Relaxed structures from a DFT study of Cu on Mo's site in free-standing monolayer 2H-MoS2

They can include metastable forms and reference structures, such as a clean host or a free molecule. Learned potentials proposed many of the starting structures, and made any amorphous part.

A slab (CuMo35S72, charge -1), relaxed in r2SCAN+rVV10:
108
Lattice="19.0338 0 0 -9.5169 16.4837 0 0 0 19" pbc="T T F"
S 7.744 15.453 7.82
S 9.526 1.835 7.937
S 12.698 1.83 7.92
S 15.913 1.822 7.932
S 7.945 4.585 7.945
S 11.119 4.583 7.935
S 14.295 4.574 7.938
S -3.169 7.324 7.948
S 3.17 7.328 7.944
S 6.352 7.329 7.938
S 9.531 7.332 7.934
S 12.699 7.329 7.939
S 4.731 10.05 7.917
S -4.76 10.077 7.948
S -1.598 10.068 7.943
S 1.563 10.06 7.932
S 7.932 10.073 7.917
S 11.112 10.086 7.938
S -0.024 12.809 7.932
S 3.12 12.79 7.904
S 6.268 12.754 7.881
S 9.529 12.852 7.923
S 4.67 15.533 7.885
S -1.588 15.566 7.943
S 1.556 15.556 7.919
S 6.361 1.841 7.965
S 3.204 1.85 8.018
S -1.559 4.589 7.965
S 1.608 4.597 7.975
S 4.774 4.59 7.966
S -0.001 7.326 7.955
S -6.325 12.834 7.96
S -3.177 12.822 7.954
S -4.748 15.581 7.973
S 0.04 1.771 8.142
S -7.992 15.617 8.132
Mo 4.702 13.701 9.448
Mo 7.835 13.708 9.418
Mo 6.289 16.405 9.417
Mo 6.374 -0.001 9.518
Mo 11.121 2.747 9.485
Mo 14.292 2.727 9.477
Mo -1.576 2.787 9.533
Mo 4.799 2.772 9.538
Mo 7.957 2.755 9.504
Mo -3.163 5.494 9.505
Mo 0.015 5.515 9.53
Mo 3.189 5.525 9.522
Mo 6.366 5.511 9.504
Mo 9.534 5.502 9.492
Mo 12.704 5.493 9.492
Mo -4.757 8.242 9.5
Mo -1.588 8.245 9.505
Mo 1.584 8.247 9.503
Mo 4.757 8.245 9.491
Mo 11.111 8.25 9.492
Mo 7.94 8.252 9.484
Mo -6.342 10.996 9.505
Mo -3.173 10.987 9.505
Mo -0.013 10.983 9.495
Mo 3.149 10.977 9.478
Mo 6.315 10.961 9.465
Mo 9.508 11.004 9.473
Mo -7.902 13.715 9.515
Mo -4.741 13.741 9.525
Mo -1.585 13.733 9.502
Mo 1.564 13.723 9.478
Mo 0.002 16.48 9.491
Mo 3.14 16.471 9.468
Mo 3.28 0.029 9.591
Mo 1.666 2.838 9.587
Cu 0.52 0.314 9.716
S 7.871 15.517 10.907
S 9.545 1.831 11.048
S 12.706 1.818 11.033
S 15.885 1.767 11.011
S 11.12 4.578 11.044
S 14.284 4.554 11.045
S 6.359 7.348 11.048
S 9.526 7.337 11.043
S 4.744 10.074 11.039
S 7.926 10.088 11.03
S 11.086 10.087 11.044
S 3.147 12.806 11.031
S 6.292 12.793 11.005
S 9.475 12.86 11.005
S 4.719 15.533 11.004
S 1.581 15.555 11.039
S 6.393 1.841 11.074
S 3.247 1.876 11.125
S -1.581 4.601 11.083
S 4.793 4.615 11.077
S 7.957 4.592 11.055
S 1.617 4.658 11.115
S -3.176 7.326 11.058
S 12.691 7.325 11.051
S -0.001 7.35 11.071
S 3.182 7.355 11.065
S -4.762 10.071 11.058
S -1.59 10.073 11.06
S 1.578 10.078 11.051
S -6.334 12.821 11.079
S -3.158 12.812 11.067
S -0.003 12.814 11.051
S -4.681 15.557 11.11
S -1.56 15.563 11.062
S 0.04 1.973 11.18
S -7.815 15.556 11.157

A slab (CuMo35S72, charge -1, net moment 4 μB), relaxed in HSE06:
108
Lattice="18.902 0 0 -9.451 16.3696 0 0 0 19" pbc="T T F"
S 6.249 12.689 7.935
S 4.662 15.436 7.934
S 7.722 15.37 7.853
S 3.143 1.814 8.034
S 6.298 1.821 7.994
S 9.449 1.82 7.975
S 12.601 1.819 7.961
S 15.781 1.819 7.968
S 4.725 4.543 7.994
S 7.876 4.547 7.98
S 11.028 4.549 7.969
S 14.184 4.55 7.967
S -1.564 4.578 7.975
S 1.58 4.565 7.995
S -3.147 7.283 7.971
S 0.002 7.285 7.979
S 3.149 7.276 7.979
S 6.3 7.272 7.975
S 9.453 7.276 7.97
S 12.604 7.277 7.968
S -4.717 10.002 7.971
S -1.575 10.004 7.971
S 1.566 9.998 7.969
S 4.71 9.989 7.964
S 7.876 10.003 7.962
S 11.031 10.009 7.968
S -6.268 12.726 7.975
S -3.141 12.729 7.979
S -0.009 12.726 7.969
S 3.119 12.713 7.954
S 9.466 12.757 7.97
S -4.707 15.456 7.996
S -1.575 15.458 7.979
S 1.554 15.453 7.963
S 0.005 1.825 8.055
S -7.867 15.461 8.057
Mo 7.883 2.73 9.53
Mo 11.03 2.728 9.515
Mo 14.181 2.724 9.506
Mo -1.579 2.796 9.541
Mo -3.15 5.472 9.521
Mo 0.003 5.482 9.538
Mo 3.156 5.475 9.539
Mo 6.306 5.461 9.53
Mo 9.456 5.459 9.519
Mo 12.606 5.457 9.515
Mo -4.723 8.186 9.518
Mo -1.575 8.193 9.523
Mo 1.575 8.193 9.526
Mo 4.723 8.186 9.522
Mo 7.878 8.188 9.515
Mo 11.029 8.188 9.515
Mo -6.287 10.906 9.521
Mo -3.143 10.909 9.523
Mo -0.003 10.911 9.521
Mo 3.138 10.906 9.514
Mo 6.282 10.897 9.506
Mo 9.449 10.919 9.507
Mo -7.819 13.604 9.542
Mo -4.701 13.63 9.538
Mo -1.568 13.636 9.526
Mo 1.563 13.634 9.513
Mo 4.691 13.621 9.491
Mo 7.812 13.618 9.456
Mo 6.249 16.326 9.454
Mo -3.131 16.365 9.54
Mo 0 16.367 9.521
Mo 3.127 16.361 9.505
Mo 4.736 2.734 9.553
Mo 1.592 2.794 9.575
Mo -6.234 16.351 9.576
Cu 0.312 0.181 9.691
S 15.76 1.777 11.031
S 6.274 12.724 11.037
S 9.419 12.76 11.032
S 4.705 15.442 11.036
S 7.855 15.449 10.962
S 3.164 1.827 11.106
S 6.32 1.821 11.088
S 9.463 1.819 11.068
S 12.609 1.813 11.055
S -0.001 1.936 11.147
S 11.033 4.547 11.062
S 14.179 4.539 11.059
S -1.585 4.592 11.092
S 1.584 4.604 11.106
S 4.736 4.562 11.087
S 7.887 4.553 11.072
S -3.154 7.285 11.069
S -0.002 7.298 11.079
S 3.154 7.294 11.079
S 6.307 7.285 11.069
S 9.455 7.281 11.062
S 12.602 7.275 11.062
S -4.719 9.996 11.069
S -1.573 10.005 11.073
S 1.572 10.008 11.071
S 4.718 10.004 11.064
S 7.875 10.012 11.056
S 11.02 10.009 11.06
S -6.266 12.701 11.092
S -3.131 12.719 11.079
S 0.003 12.726 11.071
S 3.138 12.724 11.059
S -7.775 15.402 11.146
S -4.671 15.439 11.106
S -1.557 15.454 11.079
S 1.572 15.453 11.063

A slab (CuMo35S72, charge -1, net moment 2 μB), relaxed in HSE06:
108
Lattice="18.902 0 0 -9.451 16.3696 0 0 0 19" pbc="T T F"
S 9.438 1.82 7.938
S 12.582 1.821 7.918
S 15.739 1.825 7.901
S 0 1.936 7.864
S 7.87 4.548 7.946
S -1.584 4.611 7.898
S 1.587 4.589 7.92
S 11.016 4.554 7.934
S 14.166 4.563 7.918
S -3.154 7.296 7.927
S 0.003 7.3 7.927
S 3.155 7.284 7.939
S 6.302 7.275 7.946
S 9.448 7.281 7.945
S 12.595 7.286 7.938
S -4.718 10.005 7.944
S -1.573 10.009 7.936
S 1.572 10.004 7.934
S 4.719 9.994 7.937
S 7.883 10.009 7.947
S -0.006 12.726 7.936
S 3.127 12.716 7.925
S 6.264 12.698 7.915
S 4.66 15.436 7.896
S 7.751 15.391 7.852
S -1.575 15.453 7.944
S 1.552 15.453 7.926
S 3.146 1.778 7.982
S 6.294 1.814 7.954
S 4.726 4.539 7.951
S 11.029 10.013 7.952
S -6.271 12.722 7.971
S -3.139 12.725 7.951
S 9.48 12.761 7.972
S -4.709 15.443 7.977
S -7.863 15.451 8.06
Cu 18.543 0.185 9.325
Mo -1.588 2.803 9.429
Mo 6.223 16.343 9.426
Mo 4.725 2.724 9.506
Mo 7.873 2.729 9.494
Mo 11.02 2.73 9.476
Mo 14.167 2.734 9.452
Mo 1.589 2.793 9.471
Mo -3.157 5.477 9.466
Mo -0.003 5.485 9.469
Mo 3.152 5.473 9.488
Mo 6.298 5.458 9.495
Mo 9.447 5.46 9.488
Mo 12.597 5.461 9.476
Mo -4.723 8.186 9.486
Mo -1.574 8.193 9.481
Mo 1.576 8.193 9.484
Mo 4.724 8.186 9.491
Mo 7.874 8.188 9.493
Mo 11.024 8.189 9.492
Mo -6.282 10.896 9.504
Mo -3.138 10.907 9.495
Mo 0.002 10.911 9.487
Mo 3.142 10.908 9.483
Mo 6.287 10.904 9.485
Mo 9.455 10.92 9.5
Mo -7.809 13.622 9.549
Mo -4.69 13.62 9.52
Mo -1.564 13.634 9.495
Mo 1.566 13.636 9.48
Mo 4.695 13.629 9.465
Mo 7.82 13.603 9.46
Mo -3.126 16.363 9.505
Mo -0.002 16.367 9.485
Mo 3.126 16.365 9.465
Mo -6.251 16.33 9.562
S -0.009 1.827 10.94
S 3.129 1.823 11.049
S 6.306 1.82 11.05
S 9.455 1.82 11.032
S 12.605 1.821 11.011
S 15.761 1.811 10.967
S 7.876 4.55 11.039
S 11.028 4.547 11.027
S 14.177 4.543 11.011
S -1.582 4.57 11.012
S 1.565 4.58 11.033
S 4.721 4.553 11.043
S -3.149 7.277 11.028
S -0.002 7.286 11.028
S 3.148 7.284 11.038
S 6.3 7.278 11.04
S 9.45 7.277 11.038
S 12.602 7.272 11.032
S -4.709 9.988 11.045
S -1.565 9.998 11.039
S 1.575 10.003 11.036
S 4.717 10.002 11.036
S 7.872 10.01 11.039
S 11.026 10.003 11.047
S 0.009 12.725 11.038
S 3.139 12.728 11.027
S 6.267 12.725 11.026
S 9.433 12.76 11.034
S -1.554 15.453 11.046
S 1.572 15.458 11.027
S 4.698 15.453 11.009
S 7.841 15.451 10.953
S -6.248 12.687 11.075
S -3.117 12.712 11.056
S -7.722 15.375 11.148
S -4.657 15.436 11.076

A slab (CuMo35S72, charge -1), relaxed in HSE06:
108
Lattice="18.902 0 0 -9.451 16.3696 0 0 0 19" pbc="T T F"
S 7.537 15.264 7.76
S 12.599 1.825 8.033
S 15.8 1.823 8.026
S 14.186 4.546 8.037
S -3.145 7.281 8.045
S 12.603 7.276 8.044
S -4.718 10.005 8.045
S -1.578 10.002 8.05
S 4.697 9.969 8.041
S 7.88 9.999 8.034
S 11.029 10.012 8.037
S 6.209 12.643 7.992
S 3.091 12.697 8.02
S 9.479 12.772 8.027
S 4.603 15.425 7.992
S 1.531 15.453 8.041
S 0.035 1.823 8.132
S 3.168 1.829 8.136
S 6.302 1.827 8.098
S 9.444 1.823 8.066
S 1.597 4.537 8.106
S 4.733 4.544 8.098
S 7.876 4.547 8.075
S 11.026 4.549 8.052
S -1.553 4.568 8.063
S 0.006 7.273 8.061
S 3.147 7.264 8.068
S 6.301 7.267 8.066
S 9.452 7.274 8.052
S 1.557 9.987 8.051
S -6.272 12.74 8.063
S -3.149 12.738 8.061
S -0.023 12.724 8.051
S -7.854 15.487 8.131
S -4.724 15.484 8.106
S -1.586 15.463 8.068
Cu 9.114 16.174 9.14
Mo 4.665 13.606 9.547
Mo 7.78 13.622 9.48
Mo 6.236 16.296 9.479
Mo 6.322 0 9.637
Mo 7.889 2.735 9.628
Mo 11.036 2.729 9.597
Mo 14.196 2.717 9.571
Mo -1.508 2.767 9.63
Mo -3.151 5.464 9.59
Mo 0.005 5.476 9.627
Mo 3.161 5.475 9.638
Mo 6.313 5.465 9.628
Mo 9.46 5.461 9.607
Mo 12.609 5.454 9.59
Mo -4.724 8.186 9.59
Mo -1.575 8.188 9.6
Mo 1.572 8.186 9.612
Mo 4.72 8.18 9.61
Mo 7.881 8.193 9.597
Mo 11.028 8.193 9.59
Mo -6.294 10.908 9.59
Mo -3.147 10.911 9.6
Mo -0.009 10.908 9.601
Mo 3.129 10.9 9.59
Mo 6.277 10.883 9.573
Mo 9.451 10.936 9.571
Mo -4.706 13.635 9.627
Mo -1.576 13.638 9.612
Mo 1.553 13.63 9.59
Mo -7.808 13.68 9.63
Mo -0.007 16.367 9.609
Mo 3.113 16.364 9.573
Mo 3.193 0.034 9.696
Mo 1.626 2.749 9.696
Mo 4.746 2.74 9.664
S 7.796 15.414 10.981
S 15.787 1.746 11.08
S 12.625 1.813 11.127
S 11.042 4.548 11.145
S 14.187 4.526 11.13
S -3.156 7.277 11.141
S 9.46 7.289 11.145
S 12.604 7.276 11.136
S -4.726 9.998 11.141
S 4.715 10.003 11.143
S 7.883 10.027 11.127
S 11.013 10.023 11.13
S 3.13 12.72 11.132
S 6.266 12.717 11.08
S 9.407 12.799 11.081
S 4.696 15.437 11.08
S 1.57 15.451 11.142
S 3.184 1.838 11.24
S 6.333 1.821 11.192
S 9.474 1.819 11.159
S -0.003 1.945 11.222
S -1.587 4.582 11.16
S 1.589 4.595 11.199
S 4.744 4.574 11.192
S 7.897 4.559 11.17
S -0.006 7.293 11.163
S 3.151 7.294 11.172
S 6.313 7.295 11.159
S -1.58 10.001 11.151
S 1.566 10.005 11.152
S -6.276 12.703 11.16
S -3.138 12.718 11.163
S -0.003 12.723 11.152
S -7.766 15.393 11.224
S -4.676 15.448 11.199
S -1.559 15.451 11.172

A slab (CuMo35S72, charge -1, net moment 2 μB), relaxed in HSE06:
108
Lattice="18.902 0 0 -9.451 16.3696 0 0 0 19" pbc="T T F"
S 3.117 12.712 7.946
S 6.245 12.685 7.928
S 4.661 15.435 7.928
S 7.725 15.369 7.859
S 3.14 1.815 8.029
S 6.298 1.82 7.988
S 9.448 1.819 7.968
S 12.601 1.818 7.954
S 15.783 1.818 7.967
S 0.009 1.855 8.04
S 4.726 4.543 7.988
S 7.875 4.545 7.973
S 11.027 4.547 7.962
S 14.183 4.546 7.961
S -1.565 4.579 7.972
S 1.583 4.575 7.988
S -3.148 7.282 7.963
S 0.002 7.287 7.972
S 3.15 7.279 7.973
S 6.3 7.271 7.969
S 9.452 7.273 7.962
S 12.603 7.274 7.96
S -4.718 10 7.962
S -1.576 10.003 7.964
S 1.565 9.999 7.962
S 4.709 9.988 7.956
S 7.873 9.999 7.953
S 11.031 10.004 7.958
S -6.269 12.722 7.967
S -3.141 12.727 7.97
S -0.01 12.725 7.961
S 9.462 12.748 7.954
S -4.702 15.454 7.985
S -1.574 15.457 7.972
S 1.554 15.452 7.956
S -7.861 15.461 8.053
Mo 7.815 13.617 9.444
Mo 4.735 2.733 9.546
Mo 7.882 2.729 9.523
Mo 11.03 2.727 9.508
Mo 14.18 2.72 9.501
Mo -1.581 2.795 9.537
Mo -3.152 5.472 9.514
Mo 0.003 5.488 9.532
Mo 3.158 5.479 9.534
Mo 6.305 5.46 9.524
Mo 9.455 5.457 9.512
Mo 12.605 5.455 9.507
Mo -4.724 8.185 9.509
Mo -1.577 8.193 9.516
Mo 1.574 8.194 9.52
Mo 4.724 8.186 9.516
Mo 7.877 8.186 9.508
Mo 11.028 8.185 9.506
Mo -6.289 10.903 9.512
Mo -3.145 10.908 9.515
Mo -0.004 10.911 9.513
Mo 3.137 10.906 9.507
Mo 6.282 10.895 9.498
Mo 9.447 10.915 9.496
Mo -7.829 13.597 9.527
Mo -4.7 13.629 9.529
Mo -1.569 13.635 9.518
Mo 1.562 13.632 9.506
Mo 4.688 13.62 9.484
Mo 6.25 16.32 9.456
Mo -3.13 16.364 9.532
Mo 0 16.366 9.514
Mo 3.125 16.361 9.498
Mo 1.591 2.808 9.569
Mo -6.23 16.343 9.567
Cu 0.337 0.217 9.66
S 7.855 15.449 10.95
S 12.607 1.811 11.049
S 15.762 1.78 11.029
S 7.874 10.01 11.048
S 6.276 12.723 11.028
S 9.419 12.755 11.021
S 4.7 15.438 11.032
S 3.16 1.825 11.096
S 6.318 1.819 11.081
S 9.463 1.818 11.062
S 0.002 1.956 11.141
S 11.033 4.546 11.056
S 14.177 4.537 11.053
S -1.586 4.594 11.083
S 1.586 4.613 11.101
S 4.736 4.561 11.081
S 7.886 4.551 11.066
S -3.156 7.284 11.062
S -0.003 7.302 11.074
S 3.155 7.297 11.073
S 6.307 7.284 11.063
S 9.455 7.279 11.055
S 12.601 7.274 11.054
S -4.721 9.995 11.061
S -1.575 10.005 11.065
S 1.571 10.009 11.064
S 4.718 10.005 11.058
S 11.019 10.007 11.05
S -6.271 12.701 11.079
S -3.132 12.717 11.071
S 0.002 12.726 11.064
S 3.136 12.723 11.052
S -7.779 15.404 11.129
S -4.668 15.435 11.099
S -1.557 15.452 11.072
S 1.571 15.451 11.057

A slab (CuMo35S72, charge -2, net moment 3 μB), relaxed in r2SCAN+rVV10:
108
Lattice="19.0338 0 0 -9.5169 16.4837 0 0 0 19" pbc="T T F"
S 7.79 15.48 7.801
S 12.693 1.829 7.94
S 15.907 1.839 7.946
S 4.74 10.058 7.94
S 7.926 10.061 7.937
S 11.117 10.069 7.948
S 3.141 12.802 7.928
S 6.305 12.775 7.898
S 9.545 12.812 7.925
S 4.698 15.543 7.898
S 1.565 15.56 7.944
S 6.328 1.829 7.993
S 9.51 1.829 7.962
S -1.569 4.619 7.968
S 1.589 4.601 7.997
S 4.749 4.567 7.993
S 7.924 4.571 7.969
S 11.106 4.575 7.953
S 14.289 4.58 7.951
S -3.167 7.339 7.955
S 0.003 7.342 7.969
S 3.168 7.329 7.968
S 6.338 7.315 7.96
S 9.519 7.319 7.951
S 12.696 7.323 7.951
S -4.749 10.076 7.953
S -1.587 10.078 7.957
S 1.574 10.071 7.953
S -6.325 12.82 7.967
S -3.171 12.822 7.97
S -0.013 12.817 7.953
S -4.76 15.565 7.995
S -1.595 15.566 7.97
S 0.007 1.835 8.097
S 3.144 1.819 8.054
S -7.983 15.588 8.111
Mo 7.91 13.697 9.413
Mo 6.319 16.427 9.412
Mo 7.934 2.743 9.529
Mo 11.11 2.741 9.505
Mo 14.286 2.736 9.492
Mo -1.598 2.833 9.549
Mo -3.169 5.518 9.515
Mo 0.003 5.535 9.544
Mo 3.176 5.522 9.544
Mo 6.345 5.495 9.528
Mo 9.521 5.491 9.511
Mo 12.698 5.491 9.505
Mo -4.755 8.246 9.509
Mo 4.755 8.247 9.513
Mo 7.93 8.238 9.502
Mo 11.108 8.238 9.503
Mo -1.587 8.257 9.518
Mo 1.585 8.258 9.522
Mo -6.328 10.982 9.513
Mo -3.167 10.986 9.518
Mo -0.003 10.992 9.513
Mo 3.162 10.986 9.499
Mo 6.323 10.976 9.484
Mo 9.512 10.982 9.487
Mo -4.743 13.726 9.541
Mo -1.582 13.731 9.522
Mo 1.577 13.728 9.5
Mo 4.733 13.718 9.463
Mo 11.118 13.667 9.536
Mo -3.16 16.475 9.543
Mo 0 16.478 9.515
Mo 3.157 16.471 9.488
Mo 4.759 2.748 9.565
Mo 1.595 2.837 9.605
Mo -6.291 16.447 9.6
Cu 0.379 0.259 9.762
S 8.007 15.601 10.864
S 12.704 1.818 11.049
S 15.877 1.773 11.022
S 7.923 10.077 11.044
S 3.173 12.819 11.047
S 6.343 12.828 11.011
S 9.474 12.82 11.03
S 4.766 15.548 11.015
S 3.178 1.834 11.132
S 6.361 1.829 11.099
S 9.533 1.827 11.07
S -1.602 4.64 11.104
S 4.766 4.596 11.1
S 7.941 4.582 11.076
S 11.113 4.574 11.06
S 14.281 4.563 11.056
S 1.596 4.665 11.13
S -3.178 7.342 11.071
S 6.35 7.337 11.068
S 9.52 7.328 11.059
S 12.691 7.322 11.059
S -0.003 7.365 11.087
S 3.178 7.358 11.085
S -4.755 10.067 11.071
S -1.584 10.081 11.075
S 1.586 10.089 11.071
S 4.755 10.084 11.059
S 11.096 10.072 11.053
S -6.33 12.788 11.094
S -3.156 12.806 11.084
S 0.007 12.818 11.071
S -4.704 15.538 11.125
S -1.566 15.559 11.084
S 1.593 15.558 11.059
S -0.003 2.007 11.199
S -7.836 15.496 11.178

A slab (CuMo35S72, charge -2, net moment 3 μB), relaxed in r2SCAN+rVV10:
108
Lattice="19.0338 0 0 -9.5169 16.4837 0 0 0 19" pbc="T T F"
S 7.661 15.414 7.748
S 15.884 1.862 8.026
S 3.131 12.797 8.047
S 6.278 12.754 7.999
S 9.554 12.824 8.022
S 4.667 15.544 8
S 6.32 1.829 8.123
S 9.498 1.831 8.092
S 12.674 1.835 8.055
S 0.016 1.904 8.101
S -1.577 4.626 8.076
S 1.591 4.603 8.117
S 4.744 4.559 8.123
S 7.915 4.569 8.103
S 11.093 4.577 8.078
S 14.275 4.59 8.06
S -3.168 7.342 8.069
S 0.004 7.344 8.085
S 3.169 7.327 8.095
S 6.334 7.31 8.092
S 9.511 7.317 8.077
S 12.688 7.325 8.07
S -4.741 10.069 8.068
S -1.58 10.077 8.077
S 1.577 10.068 8.077
S 4.737 10.05 8.065
S 7.926 10.059 8.053
S 11.113 10.068 8.059
S -6.298 12.805 8.073
S -3.153 12.815 8.084
S -0.009 12.815 8.077
S -7.853 15.543 8.093
S -4.732 15.56 8.114
S -1.586 15.565 8.096
S 1.555 15.561 8.066
S 3.129 1.807 8.176
Cu 9.275 16.334 8.987
Mo 7.88 13.718 9.487
Mo 6.302 16.448 9.488
Mo 11.102 2.744 9.629
Mo 14.28 2.742 9.594
Mo -1.583 2.806 9.63
Mo -3.177 5.518 9.622
Mo 9.513 5.493 9.641
Mo 12.689 5.493 9.623
Mo -4.756 8.243 9.625
Mo 4.754 8.245 9.643
Mo 7.927 8.242 9.628
Mo 11.101 8.243 9.623
Mo -1.586 8.255 9.636
Mo 1.584 8.256 9.646
Mo -6.326 10.973 9.62
Mo -3.161 10.983 9.635
Mo 0.001 10.99 9.637
Mo 3.162 10.985 9.624
Mo 6.327 10.975 9.6
Mo 9.515 10.996 9.592
Mo -7.88 13.711 9.625
Mo -1.575 13.728 9.646
Mo 1.578 13.729 9.624
Mo 4.728 13.719 9.571
Mo 0.001 16.478 9.644
Mo 3.151 16.475 9.602
Mo 4.744 2.739 9.693
Mo 7.924 2.743 9.662
Mo 1.56 2.818 9.717
Mo -0.002 5.534 9.654
Mo 3.174 5.52 9.668
Mo 6.337 5.491 9.661
Mo -4.725 13.715 9.653
Mo -6.294 16.426 9.713
Mo -3.15 16.472 9.668
S 8.03 15.625 10.905
S 15.884 1.776 11.109
S 6.35 12.842 11.11
S 9.481 12.868 11.107
S 4.78 15.56 11.112
S 3.133 1.808 11.243
S 6.347 1.823 11.23
S 9.529 1.828 11.2
S 12.708 1.822 11.163
S -1.606 4.614 11.192
S 4.752 4.585 11.23
S 7.935 4.581 11.209
S 11.11 4.576 11.185
S 14.28 4.562 11.166
S 1.581 4.651 11.238
S -3.178 7.334 11.186
S 6.348 7.338 11.199
S 9.517 7.334 11.184
S 12.687 7.325 11.178
S -0.008 7.357 11.206
S 3.173 7.353 11.212
S -4.755 10.065 11.185
S -1.583 10.076 11.195
S 1.588 10.086 11.196
S 4.76 10.088 11.182
S 7.933 10.095 11.161
S 11.09 10.087 11.164
S -6.326 12.788 11.189
S -3.15 12.799 11.205
S 0.012 12.816 11.196
S 3.178 12.823 11.167
S -7.816 15.489 11.246
S -4.699 15.527 11.238
S -1.562 15.555 11.212
S 1.599 15.561 11.183
S -0.013 1.972 11.252

A slab (CuMo35S72, charge -2, net moment 1 μB), relaxed in HSE06:
108
Lattice="18.902 0 0 -9.451 16.3696 0 0 0 19" pbc="T T F"
S 4.709 9.992 7.949
S 3.122 12.715 7.942
S 6.255 12.691 7.928
S 4.667 15.438 7.928
S 7.754 15.39 7.89
S 1.556 15.451 7.949
S 3.136 1.81 8.017
S 6.297 1.818 7.977
S 9.449 1.818 7.962
S 12.6 1.816 7.951
S 15.774 1.813 7.959
S 0.009 1.863 8.027
S 4.723 4.544 7.977
S 7.875 4.546 7.966
S 11.028 4.547 7.958
S 14.184 4.548 7.957
S -1.57 4.588 7.957
S 1.58 4.586 7.971
S -3.148 7.287 7.955
S 0.001 7.293 7.962
S 3.149 7.283 7.963
S 6.299 7.273 7.962
S 9.453 7.275 7.957
S 12.605 7.276 7.956
S -4.715 10 7.955
S -1.573 10.005 7.956
S 1.566 10.002 7.954
S 7.873 10.001 7.951
S 11.032 10.007 7.956
S -6.267 12.717 7.957
S -3.136 12.724 7.962
S -0.006 12.725 7.954
S 9.459 12.747 7.956
S -7.84 15.448 8.029
S -4.692 15.446 7.971
S -1.57 15.455 7.963
Mo 4.732 2.731 9.532
Mo 7.88 2.728 9.514
Mo 11.029 2.726 9.502
Mo 14.179 2.721 9.495
Mo -1.598 2.807 9.522
Mo 1.583 2.821 9.549
Mo -3.15 5.48 9.507
Mo 0.003 5.494 9.52
Mo 3.155 5.483 9.522
Mo 6.303 5.46 9.514
Mo 9.454 5.457 9.506
Mo 12.606 5.457 9.502
Mo -4.721 8.187 9.504
Mo -1.576 8.197 9.509
Mo 1.574 8.198 9.511
Mo 4.722 8.188 9.507
Mo 7.876 8.186 9.502
Mo 11.029 8.186 9.502
Mo -6.281 10.902 9.506
Mo -3.141 10.907 9.508
Mo -0.002 10.912 9.506
Mo 3.137 10.907 9.5
Mo 6.277 10.896 9.493
Mo 9.446 10.915 9.495
Mo -7.828 13.581 9.522
Mo -4.695 13.626 9.52
Mo -1.566 13.634 9.511
Mo 1.563 13.632 9.5
Mo 4.691 13.621 9.483
Mo 7.82 13.617 9.459
Mo -6.221 16.329 9.548
Mo 6.254 16.323 9.459
Mo -3.127 16.361 9.522
Mo 0.001 16.364 9.507
Mo 3.125 16.357 9.493
Cu 0.395 0.233 9.616
S 12.606 1.811 11.043
S 15.76 1.78 11.024
S 11.033 4.546 11.048
S 14.18 4.54 11.045
S 9.454 7.28 11.048
S 12.603 7.275 11.048
S 7.871 10.009 11.042
S 11.023 10.008 11.045
S 3.137 12.724 11.046
S 6.274 12.718 11.03
S 9.423 12.751 11.026
S 4.699 15.441 11.031
S 7.85 15.446 10.956
S 3.15 1.818 11.073
S 6.313 1.818 11.069
S 9.46 1.817 11.054
S 0.002 1.943 11.11
S -1.586 4.598 11.076
S 1.582 4.616 11.089
S 4.731 4.558 11.068
S 7.883 4.551 11.057
S -3.153 7.288 11.056
S -0.002 7.304 11.064
S 3.153 7.298 11.063
S 6.304 7.283 11.054
S -4.717 9.996 11.056
S -1.572 10.006 11.059
S 1.572 10.011 11.057
S 4.715 10.005 11.051
S -6.266 12.698 11.074
S -3.129 12.716 11.064
S 0.004 12.726 11.057
S -7.775 15.402 11.107
S -4.665 15.432 11.088
S -1.556 15.451 11.063
S 1.571 15.45 11.051
